Relaxed structures: F-43m HoAuSn(110) on F-43m GaP(110)

2 cells of HoAuSn(110) on 3 of GaP(110), with [001] along [1-1-2]; the film is strained by +0.3% and +0.3% in the plane and −0.2% along its normal. The learned potential PET-MAD placed the film on the substrate, for up to three pairs of terminations. DFT then relaxed up to 6 Å on each side of the interface, with the rest of the substrate held and the rest of the film rigid, and the same atoms of each slab alone.

The interface (20 Au, 30 Ga, 20 Ho, 30 P and 20 Sn atoms), relaxed in r2SCAN+rVV10:
120
Lattice="3.8427 5.4344 0 -7.6854 5.4344 0 0 0 56" pbc="T T F"
P -0.006 1.202 7.437
P -3.849 6.637 7.437
P -0.006 6.637 7.437
Ga -1.927 2.338 8.037
Ga -5.77 7.773 8.037
Ga -1.927 7.773 8.037
Ga 0 0.001 9.486
Ga -3.843 5.435 9.486
Ga -0.001 5.435 9.486
P -5.766 4.078 9.572
P -1.923 4.078 9.572
P 1.919 4.078 9.572
P -0.001 1.336 11.464
Ga -1.92 2.704 11.501
P -3.843 6.77 11.464
P -0.001 6.77 11.464
Ga -5.763 8.138 11.501
Ga -1.92 8.138 11.501
Ga 0 0 13.4
P -5.764 4.076 13.4
P -1.921 4.076 13.4
P 1.921 4.076 13.4
Ga -3.843 5.434 13.4
Ga 0 5.434 13.4
P 0 1.359 15.321
Ga -1.921 2.717 15.321
Ga 1.921 2.717 15.321
P -3.843 6.793 15.321
P 0 6.793 15.321
Ga -1.921 8.152 15.321
Ga 0 0 17.242
P -5.764 4.076 17.242
P -1.921 4.076 17.242
P 1.921 4.076 17.242
Ga -3.843 5.434 17.242
Ga 0 5.434 17.242
P 0 1.359 19.164
Ga -1.921 2.717 19.164
Ga 1.921 2.717 19.164
P -3.843 6.793 19.164
P 0 6.793 19.164
Ga -1.921 8.152 19.164
P -1.934 4.041 21.1
P 1.934 4.114 21.06
Ga -7.652 5.436 21.079
Ga -3.848 5.422 21.087
Ga -0.024 5.406 21.06
P -1.918 9.487 21.122
P 0.072 1.413 22.975
Ga -1.968 2.593 22.98
Ga 1.976 2.805 22.994
P -0.053 6.734 22.974
P -3.873 6.808 22.99
Ga -1.936 8.14 23.081
P -2.027 4.05 24.793
P 2.005 4.188 24.896
Ga -3.932 5.435 24.893
Ga -0.015 5.399 24.928
Ga -7.509 5.603 24.916
P -1.915 9.307 25.154
Ho -0.829 7.262 26.983
Au -3.628 6.61 27.168
Sn -6.526 6.872 27.2
Ho -4.285 9.368 27.208
Sn -2.237 4.122 27.373
Au 0.486 4.173 27.417
Au -3.485 2.673 29.537
Ho -0.546 2.695 29.624
Au -7.272 5.407 29.567
Ho -4.443 5.402 29.568
Sn 1.41 5.475 29.589
Sn -2.525 8.095 29.588
Sn -2.481 4.056 31.917
Au 0.399 4.058 31.918
Sn -6.323 6.774 31.917
Au -3.444 6.775 31.918
Ho -0.564 6.773 31.917
Ho -4.406 9.49 31.917
Au -3.444 2.699 34.261
Ho -0.564 2.697 34.26
Au -7.287 5.416 34.261
Ho -4.406 5.414 34.26
Sn 1.362 5.415 34.26
Sn -2.481 8.132 34.26
Sn -2.481 4.056 36.603
Au 0.399 4.058 36.604
Sn -6.323 6.774 36.603
Au -3.444 6.775 36.604
Ho -0.564 6.773 36.604
Ho -4.406 9.49 36.604
Au -3.444 2.699 38.947
Ho -0.564 2.697 38.947
Au -7.287 5.416 38.947
Ho -4.406 5.414 38.947
Sn 1.362 5.415 38.946
Sn -2.481 8.132 38.946
Sn -2.481 4.056 41.289
Au 0.399 4.058 41.291
Sn -6.323 6.774 41.289
Au -3.444 6.775 41.291
Ho -0.564 6.773 41.29
Ho -4.406 9.49 41.29
Au -3.444 2.699 43.634
Ho -0.564 2.697 43.633
Au -7.287 5.416 43.634
Ho -4.406 5.414 43.633
Sn 1.362 5.415 43.633
Sn -2.481 8.132 43.633
Sn -2.466 4.079 46.014
Au 0.415 4.08 45.989
Sn -6.309 6.796 46.014
Au -3.428 6.797 45.989
Ho -0.552 6.791 46.02
Ho -4.395 9.508 46.02
Ho -0.555 2.713 48.332
Ho -4.398 5.43 48.332
Au -3.517 2.595 48.36
Au -7.36 5.312 48.36
Sn 1.338 5.385 48.534
Sn -2.505 8.102 48.534

The strained slab of F-43m HoAuSn(110) alone (20 Au, 20 Ho and 20 Sn atoms), relaxed in r2SCAN+rVV10:
60
Lattice="3.8427 5.4344 0 -7.6854 5.4344 0 0 0 34.56" pbc="T T F"
Sn -2.517 3.977 6.556
Sn -6.359 6.694 6.555
Ho -0.57 6.731 6.787
Ho -4.412 9.449 6.786
Au 0.356 3.963 6.856
Au -3.488 6.68 6.856
Au -3.446 2.663 9.088
Ho -0.56 2.668 9.076
Au -7.289 5.381 9.088
Ho -4.403 5.386 9.076
Sn 1.381 5.415 9.067
Sn -2.461 8.132 9.067
Sn -2.475 4.034 11.422
Au 0.404 4.035 11.423
Sn -6.318 6.751 11.422
Au -3.438 6.752 11.423
Ho -0.558 6.75 11.422
Ho -4.401 9.468 11.422
Au -3.438 2.677 13.766
Ho -0.558 2.675 13.766
Au -7.281 5.394 13.766
Ho -4.401 5.392 13.766
Sn 1.368 5.393 13.765
Sn -2.475 8.11 13.765
Sn -2.475 4.034 16.108
Au 0.404 4.035 16.109
Sn -6.318 6.751 16.108
Au -3.438 6.752 16.109
Ho -0.558 6.75 16.109
Ho -4.401 9.468 16.109
Au -3.438 2.677 18.452
Ho -0.558 2.675 18.452
Au -7.281 5.394 18.452
Ho -4.401 5.392 18.452
Sn 1.368 5.393 18.451
Sn -2.475 8.11 18.451
Sn -2.475 4.034 20.795
Au 0.404 4.035 20.796
Sn -6.318 6.751 20.795
Au -3.438 6.752 20.796
Ho -0.558 6.75 20.795
Ho -4.401 9.468 20.795
Au -3.438 2.677 23.139
Ho -0.558 2.675 23.138
Au -7.281 5.394 23.139
Ho -4.401 5.392 23.138
Sn 1.368 5.393 23.138
Sn -2.475 8.11 23.138
Sn -2.461 4.057 25.519
Au 0.42 4.058 25.495
Sn -6.304 6.774 25.519
Au -3.423 6.775 25.495
Ho -0.546 6.768 25.525
Ho -4.389 9.486 25.525
Ho -0.55 2.69 27.837
Ho -4.392 5.408 27.837
Au -3.511 2.572 27.865
Au -7.354 5.29 27.865
Sn 1.344 5.362 28.039
Sn -2.499 8.079 28.039
